Relaxed surfaces of MnCa2O4 (Cmce)

Miller indices refer to the conventional cell with roughly a = 12.0 Å, b = 5.2 Å, c = 5.2 Å. A slab's termination, or an adsorbate's site, needn't be the most stable one. Unless it was free, the lattice is the bulk crystal's, which may come from another functional.

A (100) slab (8 Ca, 4 Mn and 16 O atoms), relaxed in r2SCAN+rVV10:
28
Lattice="5.1444 0 0 0 5.1442 0 0 0 24.9099" pbc="T T F"
O 2.572 0 7.498
O 0 2.572 7.498
Ca 0 0 7.674
Ca 2.572 2.572 7.674
Mn 2.572 0 9.42
O 1.041 1.04 9.428
O 3.613 1.532 9.428
Mn 0 2.572 9.42
O 1.532 3.612 9.428
O 4.104 4.104 9.428
Ca 0 0 11.245
Ca 2.572 2.572 11.245
O 2.572 0 11.378
O 0 2.572 11.378
O 0 0 13.532
O 2.572 2.572 13.532
Ca 2.572 0 13.665
Ca 0 2.572 13.665
Mn 0 0 15.49
O 3.613 1.04 15.482
O 1.041 1.532 15.482
Mn 2.572 2.572 15.49
O 4.104 3.612 15.482
O 1.532 4.104 15.482
Ca 2.572 0 17.236
Ca 0 2.572 17.236
O 0 0 17.412
O 2.572 2.572 17.412

A (001) slab (8 Ca, 4 Mn and 16 O atoms), relaxed in r2SCAN+rVV10:
28
Lattice="5.1444 0 0 -2.5722 6.0132 0 0 0 24.8589" pbc="T T F"
O 1.034 0 7.557
Mn 2.407 0 8.621
Ca 0.042 1.823 8.62
O 2.59 1.901 8.647
O 0.018 4.112 8.647
Ca 2.614 4.19 8.62
O 4.132 0 9.575
O 1.554 0 10.166
Mn 5.105 0 11.131
O -0.006 1.936 11.136
O 2.566 4.077 11.136
Ca 2.594 1.798 11.155
Ca 0.022 4.215 11.155
O 3.622 0 12.192
O 1.05 0 12.667
Mn 2.533 0 13.728
Ca 0.022 1.798 13.704
O 2.566 1.936 13.723
O -0.007 4.077 13.723
Ca 2.594 4.215 13.704
O 4.126 0 14.693
O 1.56 0 15.284
Mn 4.979 0 16.237
Ca 2.614 1.823 16.238
O 0.019 1.901 16.212
O 2.591 4.112 16.212
Ca 0.042 4.191 16.238
O 3.607 0 17.302

A (100) slab (12 Ca, 6 Mn and 24 O atoms), relaxed in r2SCAN+rVV10 with the first 14 atoms held:
42
Lattice="5.1444 0 0 0 5.1442 0 0 0 30.9231" pbc="T T F"
O 0 0 13.523
O 2.572 2.572 13.523
Ca 2.572 0 13.674
Ca 0 2.572 13.674
Mn 0 0 15.462
O 3.634 1.061 15.462
O 1.062 1.511 15.462
Mn 2.572 2.572 15.462
O 4.083 3.633 15.462
O 1.511 4.083 15.462
Ca 2.572 0 17.249
Ca 0 2.572 17.249
O 0 0 17.4
O 2.572 2.572 17.4
O 2.572 0 7.499
O 0 2.572 7.499
Ca 0 0 7.674
Ca 2.572 2.572 7.674
Mn 2.572 0 9.42
O 1.041 1.041 9.427
O 3.613 1.531 9.426
Mn 0 2.572 9.42
O 1.531 3.613 9.426
O 4.103 4.103 9.427
Ca 0 0 11.242
Ca 2.572 2.572 11.241
O 2.572 0 11.379
O 0 2.572 11.379
O 2.572 0 19.544
O 0 2.572 19.544
Ca 0 0 19.682
Ca 2.572 2.572 19.682
Mn 2.572 0 21.503
O 1.041 1.041 21.496
O 3.613 1.531 21.497
Mn 0 2.572 21.503
O 1.531 3.613 21.497
O 4.103 4.103 21.496
Ca 0 0 23.249
Ca 2.572 2.572 23.25
O 2.572 0 23.424
O 0 2.572 23.424
